Relaxed structures: R-3m Bi2GeTe4(0001) on F-43m BP(110)

6 cells of Bi2GeTe4(0001) on 7 of BP(110), with [1-210] along [001]; the film is strained by +4.5% and −0.5% in the plane and −1.7% along its normal. The learned potential PET-MAD placed the film on the substrate, for up to three pairs of terminations. DFT then relaxed up to 6 Å on each side of the interface, with the rest of the substrate held and the rest of the film rigid, and the same atoms of each slab alone.

The interface (98 B, 24 Bi, 12 Ge, 98 P and 48 Te atoms), relaxed in r2SCAN+rVV10:
280
Lattice="0 4.527 0 -22.4073 0 0 0 0 64" pbc="T T F"
P -19.206 1.087 7.776
P -16.005 1.087 7.776
P -12.804 1.087 7.776
P -9.603 1.087 7.776
P -6.402 1.087 7.776
P -3.201 1.087 7.776
P 0 1.087 7.776
B -20.806 2.029 8.247
B -17.605 2.029 8.247
B -14.404 2.029 8.247
B -11.203 2.029 8.247
B -8.002 2.029 8.247
B -4.801 2.029 8.247
B -1.6 2.029 8.247
B -19.206 0.004 9.495
B -16.005 0.004 9.495
B -12.804 0.004 9.495
B -9.603 0.004 9.495
B -6.402 0.004 9.495
B -3.201 0.004 9.495
B 0 0.004 9.495
P -20.807 3.427 9.517
P -17.605 3.427 9.517
P -14.405 3.427 9.517
P -11.204 3.427 9.517
P -8.002 3.427 9.517
P -4.801 3.427 9.517
P -1.6 3.427 9.517
P -19.206 1.128 11.115
P -16.004 1.128 11.115
P -12.803 1.128 11.115
P -9.602 1.128 11.115
P -6.401 1.128 11.115
P -3.2 1.128 11.115
P 0.001 1.128 11.115
B -20.806 2.262 11.128
B -17.605 2.262 11.128
B -14.404 2.262 11.128
B -11.203 2.262 11.128
B -8.002 2.262 11.128
B -4.801 2.262 11.128
B -1.6 2.262 11.128
B -19.206 0 12.721
B -16.005 0 12.721
B -12.804 0 12.721
B -9.603 0 12.721
B -6.402 0 12.721
B -3.201 0 12.721
B 0 0 12.721
P -20.807 3.395 12.721
P -17.606 3.395 12.721
P -14.405 3.395 12.721
P -11.204 3.395 12.721
P -8.003 3.395 12.721
P -4.802 3.395 12.721
P -1.601 3.395 12.721
P -19.206 1.132 14.322
P -16.005 1.132 14.322
P -12.804 1.132 14.322
P -9.603 1.132 14.322
P -6.402 1.132 14.322
P -3.201 1.132 14.322
P 0 1.132 14.322
B -20.807 2.264 14.322
B -17.606 2.264 14.322
B -14.405 2.264 14.322
B -11.204 2.264 14.322
B -8.003 2.264 14.322
B -4.802 2.264 14.322
B -1.601 2.264 14.322
B -19.206 0 15.922
B -16.005 0 15.922
B -12.804 0 15.922
B -9.603 0 15.922
B -6.402 0 15.922
B -3.201 0 15.922
B 0 0 15.922
P -20.807 3.395 15.922
P -17.606 3.395 15.922
P -14.405 3.395 15.922
P -11.204 3.395 15.922
P -8.003 3.395 15.922
P -4.802 3.395 15.922
P -1.601 3.395 15.922
P -19.206 1.132 17.523
P -16.005 1.132 17.523
P -12.804 1.132 17.523
P -9.603 1.132 17.523
P -6.402 1.132 17.523
P -3.201 1.132 17.523
P 0 1.132 17.523
B -20.807 2.264 17.523
B -17.606 2.264 17.523
B -14.405 2.264 17.523
B -11.204 2.264 17.523
B -8.003 2.264 17.523
B -4.802 2.264 17.523
B -1.601 2.264 17.523
B -19.206 0 19.123
B -16.005 0 19.123
B -12.804 0 19.123
B -9.603 0 19.123
B -6.402 0 19.123
B -3.201 0 19.123
B 0 0 19.123
P -20.807 3.395 19.123
P -17.606 3.395 19.123
P -14.405 3.395 19.123
P -11.204 3.395 19.123
P -8.003 3.395 19.123
P -4.802 3.395 19.123
P -1.601 3.395 19.123
P -19.206 1.132 20.724
P -16.005 1.132 20.724
P -12.804 1.132 20.724
P -9.603 1.132 20.724
P -6.402 1.132 20.724
P -3.201 1.132 20.724
P 0 1.132 20.724
B -20.807 2.264 20.724
B -17.606 2.264 20.724
B -14.405 2.264 20.724
B -11.204 2.264 20.724
B -8.003 2.264 20.724
B -4.802 2.264 20.724
B -1.601 2.264 20.724
B -19.206 0 22.324
B -16.005 0 22.324
B -12.804 0 22.324
B -9.603 0 22.324
B -6.402 0 22.324
B -3.201 0 22.324
B 0 0 22.324
P -20.807 3.395 22.324
P -17.606 3.395 22.324
P -14.405 3.395 22.324
P -11.204 3.395 22.324
P -8.003 3.395 22.324
P -4.802 3.395 22.324
P -1.601 3.395 22.324
P -19.211 1.136 23.93
P -16.01 1.134 23.923
P -12.808 1.133 23.92
P -9.604 1.133 23.915
P -6.4 1.135 23.921
P -3.201 1.132 23.942
P -0.007 1.137 23.932
B -20.812 2.269 23.932
B -17.61 2.266 23.928
B -14.408 2.263 23.921
B -11.207 2.26 23.918
B -8.003 2.26 23.913
B -4.798 2.267 23.927
B -1.606 2.272 23.935
B -0.011 0.001 25.533
P -20.814 3.399 25.545
P -17.612 3.393 25.537
P -14.407 3.391 25.524
P -11.208 3.39 25.518
P -8.004 3.388 25.51
P -4.8 3.393 25.537
B -19.211 4.524 25.527
B -16.009 4.518 25.513
B -12.807 4.518 25.509
B -9.608 4.511 25.497
B -6.403 4.513 25.508
B -3.206 0.007 25.559
P -1.613 3.397 25.554
P -9.613 1.149 27.101
P -6.405 1.148 27.117
P -19.211 1.157 27.146
P -16.008 1.154 27.127
P -12.801 1.154 27.12
B -14.403 2.249 27.117
B -8.011 2.234 27.087
B -20.813 2.264 27.148
B -17.606 2.26 27.141
B -11.204 2.257 27.114
B -4.814 2.256 27.128
P -3.216 1.145 27.195
P -0.015 1.173 27.15
B -1.621 2.277 27.169
B -19.21 4.295 28.436
B -16.007 4.274 28.387
B -12.797 4.284 28.389
B -9.62 4.273 28.353
B -6.42 4.269 28.38
B -0.015 4.294 28.415
B -3.25 4.455 28.701
P -14.392 3.332 28.822
P -11.204 3.326 28.838
P -8.027 3.321 28.769
P -4.834 3.321 28.816
P -20.815 3.338 28.869
P -17.603 3.333 28.869
P -1.625 3.376 28.857
Te -3.907 0.932 30.979
Te -19.281 0.859 31.788
Te -11.903 0.864 31.756
Te -15.603 3.09 31.928
Te -0.331 3.086 31.856
Te -8.079 3.086 31.986
Bi -3.037 3.257 32.901
Bi -10.726 3.136 33.44
Bi -18.145 3.141 33.505
Bi -14.407 0.827 33.599
Bi -21.791 0.827 33.692
Bi -6.992 0.823 33.736
Te -1.987 0.743 35.47
Te -9.382 0.831 35.522
Te -16.884 0.823 35.602
Te -13.126 3.094 35.603
Te -5.667 3.091 35.632
Te -20.593 3.083 35.686
Ge -19.429 0.839 37.203
Ge -11.96 0.839 37.203
Ge -4.491 0.839 37.203
Ge -15.694 3.103 37.203
Ge -8.225 3.103 37.203
Ge -0.756 3.103 37.203
Te -21.921 0.827 38.84
Te -14.452 0.827 38.84
Te -6.983 0.827 38.84
Te -18.187 3.091 38.84
Te -10.717 3.091 38.84
Te -3.248 3.091 38.84
Bi -16.962 0.836 40.891
Bi -9.493 0.836 40.891
Bi -2.024 0.836 40.891
Bi -20.696 3.1 40.891
Bi -13.227 3.1 40.891
Bi -5.758 3.1 40.891
Te -19.479 0.829 42.589
Te -12.01 0.829 42.589
Te -4.541 0.829 42.589
Te -15.744 3.092 42.589
Te -8.275 3.092 42.589
Te -0.806 3.092 42.589
Te -21.85 0.829 45.664
Te -14.381 0.829 45.664
Te -6.912 0.829 45.664
Te -18.116 3.092 45.664
Te -10.647 3.092 45.664
Te -3.178 3.092 45.664
Bi -16.909 0.838 47.364
Bi -9.439 0.838 47.364
Bi -1.97 0.838 47.364
Bi -20.643 3.102 47.364
Bi -13.174 3.102 47.364
Bi -5.705 3.102 47.364
Te -19.405 0.827 49.416
Te -11.936 0.827 49.416
Te -4.467 0.827 49.416
Te -15.671 3.091 49.416
Te -8.202 3.091 49.416
Te -0.733 3.091 49.416
Ge -21.919 0.839 51.054
Ge -14.45 0.839 51.054
Ge -6.98 0.839 51.054
Ge -18.184 3.103 51.054
Ge -10.715 3.103 51.054
Ge -3.246 3.103 51.054
Te -16.988 0.828 52.688
Te -9.519 0.828 52.688
Te -2.05 0.828 52.688
Te -20.723 3.091 52.688
Te -13.254 3.091 52.688
Te -5.784 3.091 52.688
Bi -19.526 0.839 54.756
Bi -12.056 0.839 54.756
Bi -4.587 0.839 54.756
Bi -15.791 3.103 54.756
Bi -8.322 3.103 54.756
Bi -0.853 3.103 54.756
Te -22.059 0.83 56.452
Te -14.59 0.83 56.452
Te -7.121 0.83 56.452
Te -18.324 3.093 56.452
Te -10.855 3.093 56.452
Te -3.386 3.093 56.452

The strained slab of R-3m Bi2GeTe4(0001) alone (24 Bi, 12 Ge and 48 Te atoms), relaxed in r2SCAN+rVV10:
84
Lattice="0 4.527 0 -22.4073 0 0 0 0 38.4" pbc="T T F"
Te -19.36 0.866 6.88
Te -11.889 0.866 6.878
Te -4.424 0.866 6.879
Te -15.622 3.13 6.881
Te -8.157 3.129 6.878
Te -0.686 3.129 6.883
Bi -21.899 0.869 8.577
Bi -14.429 0.869 8.576
Bi -6.963 0.868 8.576
Bi -18.165 3.133 8.576
Bi -10.697 3.132 8.574
Bi -3.229 3.132 8.576
Te -16.963 0.863 10.643
Te -9.495 0.863 10.642
Te -2.025 0.863 10.643
Te -20.697 3.127 10.643
Te -13.227 3.126 10.642
Te -5.761 3.126 10.643
Ge -19.522 0.874 12.273
Ge -12.053 0.874 12.273
Ge -4.584 0.874 12.273
Ge -15.788 3.137 12.273
Ge -8.319 3.137 12.273
Ge -0.85 3.137 12.273
Te -22.015 0.862 13.91
Te -14.546 0.862 13.91
Te -7.076 0.862 13.91
Te -18.28 3.125 13.91
Te -10.811 3.125 13.91
Te -3.342 3.125 13.91
Bi -17.055 0.871 15.961
Bi -9.586 0.871 15.961
Bi -2.117 0.871 15.961
Bi -20.79 3.134 15.961
Bi -13.321 3.134 15.961
Bi -5.851 3.134 15.961
Te -19.572 0.863 17.659
Te -12.103 0.863 17.659
Te -4.634 0.863 17.659
Te -15.838 3.127 17.659
Te -8.369 3.127 17.659
Te -0.9 3.127 17.659
Te -21.944 0.863 20.734
Te -14.475 0.863 20.734
Te -7.006 0.863 20.734
Te -18.209 3.127 20.734
Te -10.74 3.127 20.734
Te -3.271 3.127 20.734
Bi -17.002 0.873 22.434
Bi -9.533 0.873 22.434
Bi -2.064 0.873 22.434
Bi -20.736 3.136 22.434
Bi -13.267 3.136 22.434
Bi -5.798 3.136 22.434
Te -19.499 0.862 24.486
Te -12.03 0.862 24.486
Te -4.561 0.862 24.486
Te -15.764 3.125 24.486
Te -8.295 3.125 24.486
Te -0.826 3.125 24.486
Ge -22.012 0.874 26.124
Ge -14.543 0.874 26.124
Ge -7.074 0.874 26.124
Ge -18.277 3.137 26.124
Ge -10.808 3.137 26.124
Ge -3.339 3.137 26.124
Te -17.081 0.862 27.758
Te -9.612 0.862 27.758
Te -2.143 0.862 27.758
Te -20.816 3.126 27.758
Te -13.347 3.126 27.758
Te -5.878 3.126 27.758
Bi -19.619 0.874 29.826
Bi -12.15 0.874 29.826
Bi -4.681 0.874 29.826
Bi -15.884 3.137 29.826
Bi -8.415 3.137 29.826
Bi -0.946 3.137 29.826
Te -22.152 0.864 31.522
Te -14.683 0.864 31.522
Te -7.214 0.864 31.522
Te -18.418 3.128 31.522
Te -10.949 3.128 31.522
Te -3.479 3.128 31.522
